Relaxed structures: F-43m ZnS(100) on I41/a SrZnF4(001)

2 cells of ZnS(100) on 1 of SrZnF4(001), with [001] along [100]; the film is strained by +1.1% and +1.1% in the plane and −1.2% along its normal. The learned potential PET-MAD placed the film on the substrate, for up to three pairs of terminations. DFT then relaxed up to 6 Å on each side of the interface, with the rest of the substrate held and the rest of the film rigid, and the same atoms of each slab alone.

The interface (28 F, 14 S, 7 Sr and 21 Zn atoms), relaxed in r2SCAN+rVV10:
70
Lattice="5.4266 0 0 0 5.4266 0 0 0 51.2" pbc="T T F"
F 4.369 1.279 6.871
F 1.059 4.148 6.872
Zn 5.425 0 7.769
Sr 2.713 2.712 7.825
F 1.378 0.928 8.769
F 4.059 4.487 8.777
F 4.037 1.826 9.738
F 1.401 3.589 9.743
Zn 0 2.714 10.713
Sr 2.713 5.425 10.699
F 0.899 1.335 11.7
F 4.529 4.092 11.701
F 3.623 1.348 12.601
F 1.803 4.079 12.601
Sr 0 0 13.603
Zn 2.713 2.713 13.603
F 1.348 1.803 14.606
F 4.079 3.623 14.606
F 4.079 0.91 15.488
F 1.348 4.517 15.488
Zn 2.713 0 16.491
Sr 0 2.713 16.491
F 1.803 1.366 17.493
F 3.623 4.061 17.493
F 4.517 1.366 18.376
F 0.91 4.061 18.376
Zn 0 0 19.378
Sr 2.713 2.713 19.378
F 1.366 0.91 20.381
F 4.061 4.517 20.381
F 4.117 1.763 21.226
F 1.306 3.665 21.224
Sr 2.709 0.002 22.249
Zn 5.423 2.719 22.269
F 1.253 1.656 23.263
F 4.156 3.769 23.263
F 3.901 1.192 24.084
F 1.502 4.236 24.074
Zn 2.703 2.715 24.484
Sr 5.418 0.002 25.629
F 1.678 1.773 25.91
F 3.718 3.668 25.909
Zn 2.7 2.72 27.476
S 4.172 1.242 28.156
S 1.228 4.198 28.157
Zn 2.7 0.008 29.505
Zn 5.412 2.72 29.497
S 1.352 1.375 30.829
S 4.047 4.066 30.829
Zn 5.412 0.007 32.145
Zn 2.699 2.721 32.164
S 4.056 1.364 33.477
S 1.342 4.077 33.477
Zn 2.699 0.007 34.803
Zn 5.412 2.721 34.803
S 1.342 1.364 36.13
S 4.056 4.077 36.13
Zn 5.412 0.007 37.456
Zn 2.699 2.721 37.456
S 4.056 1.364 38.782
S 1.342 4.077 38.782
Zn 2.698 0.008 40.108
Zn 5.411 2.723 40.085
S 1.329 1.377 41.429
S 4.066 4.067 41.43
Zn 5.408 0.01 42.767
Zn 2.694 2.723 42.767
S 3.915 1.23 44.137
S 1.476 4.218 44.137
Zn 5.411 2.724 44.324

The strained slab of F-43m ZnS(100) alone (14 S and 14 Zn atoms), relaxed in r2SCAN+rVV10:
28
Lattice="5.4266 0 0 0 5.4266 0 0 0 30.24" pbc="T T F"
Zn 2.692 2.727 6.926
S 4.188 1.232 7.108
S 1.2 4.223 7.111
Zn 2.697 0.012 8.479
Zn 5.408 2.725 8.477
S 1.348 1.38 9.82
S 4.041 4.072 9.82
Zn 5.408 0.012 11.133
Zn 2.695 2.725 11.154
S 4.05 1.367 12.467
S 1.337 4.081 12.467
Zn 2.693 0.011 13.793
Zn 5.407 2.724 13.793
S 1.337 1.367 15.119
S 4.05 4.081 15.119
Zn 5.407 0.011 16.445
Zn 2.693 2.724 16.445
S 4.05 1.367 17.771
S 1.337 4.081 17.771
Zn 2.692 0.011 19.098
Zn 5.405 2.726 19.075
S 1.323 1.38 20.419
S 4.06 4.07 20.42
Zn 5.402 0.014 21.756
Zn 2.689 2.726 21.757
S 3.91 1.233 23.127
S 1.471 4.221 23.127
Zn 5.405 2.727 23.314

The interface (28 F, 14 S, 7 Sr and 21 Zn atoms), relaxed in r2SCAN+rVV10:
70
Lattice="5.4266 0 0 0 5.4266 0 0 0 51.84" pbc="T T F"
F 4.369 1.279 6.658
F 1.059 4.148 6.659
Zn 5.425 0 7.556
Sr 2.713 2.712 7.612
F 1.378 0.928 8.555
F 4.059 4.487 8.564
F 4.037 1.826 9.524
F 1.401 3.589 9.53
Zn 0 2.714 10.5
Sr 2.713 5.425 10.486
F 0.899 1.335 11.487
F 4.529 4.092 11.488
F 3.623 1.348 12.387
F 1.803 4.079 12.387
Sr 0 0 13.39
Zn 2.713 2.713 13.39
F 1.348 1.803 14.392
F 4.079 3.623 14.392
F 4.079 0.91 15.275
F 1.348 4.517 15.275
Zn 2.713 0 16.277
Sr 0 2.713 16.277
F 1.803 1.366 17.28
F 3.623 4.061 17.28
F 4.517 1.366 18.163
F 0.91 4.061 18.163
Zn 0 0 19.165
Sr 2.713 2.713 19.165
F 1.366 0.91 20.168
F 4.061 4.517 20.168
F 1.284 3.621 20.992
F 4.072 1.811 21.085
Sr 2.698 5.408 22.014
Zn 0.029 2.692 22.131
F 0.86 1.174 23.035
F 4.266 3.91 23.13
F 1.427 3.763 23.619
F 3.732 1.408 23.911
Zn 2.669 2.78 24.779
Sr 5.359 5.258 24.874
F 3.069 4.55 25.545
S 1.73 1.633 26.476
F 4.951 4.444 27.172
Zn 3.196 0.129 27.6
Zn 0.602 2.939 27.974
S 4.558 1.542 29.045
S 1.984 4.33 29.142
Zn 0.546 0.258 30.387
Zn 3.308 2.921 30.432
S 1.915 1.587 31.739
S 4.654 4.302 31.736
Zn 3.285 0.231 33.06
Zn 0.571 2.944 33.06
S 4.641 1.588 34.386
S 1.928 4.301 34.386
Zn 0.571 0.231 35.712
Zn 3.285 2.944 35.712
S 1.928 1.588 37.038
S 4.641 4.301 37.038
Zn 3.285 0.231 38.364
Zn 0.571 2.944 38.364
S 4.641 1.588 39.703
S 1.928 4.301 39.673
Zn 0.587 0.211 41.011
Zn 3.263 2.962 41.013
S 1.925 1.584 42.35
S 4.642 4.298 42.35
Zn 3.609 0.55 43.589
Zn 0.244 2.613 43.592
S 4.633 1.587 45.192

The strained slab of F-43m ZnS(100) alone (14 S and 14 Zn atoms), relaxed in r2SCAN+rVV10:
28
Lattice="5.4266 0 0 0 5.4266 0 0 0 32" pbc="T T F"
S 1.934 1.573 6.502
Zn 2.964 0.554 8.116
Zn 0.916 2.602 8.117
S 4.653 1.576 9.362
S 1.94 4.29 9.362
Zn 0.564 0.2 10.7
Zn 3.314 2.95 10.701
S 1.941 1.573 12.013
S 4.654 4.287 12.035
Zn 3.298 0.217 13.347
Zn 0.584 2.93 13.347
S 4.654 1.573 14.673
S 1.941 4.287 14.673
Zn 0.584 0.217 15.999
Zn 3.298 2.93 15.999
S 1.941 1.573 17.325
S 4.654 4.287 17.325
Zn 3.298 0.217 18.651
Zn 0.584 2.93 18.651
S 4.654 1.574 19.99
S 1.941 4.286 19.96
Zn 0.6 0.196 21.298
Zn 3.276 2.948 21.3
S 1.938 1.57 22.637
S 4.655 4.284 22.637
Zn 3.622 0.536 23.876
Zn 0.257 2.599 23.879
S 4.646 1.573 25.479
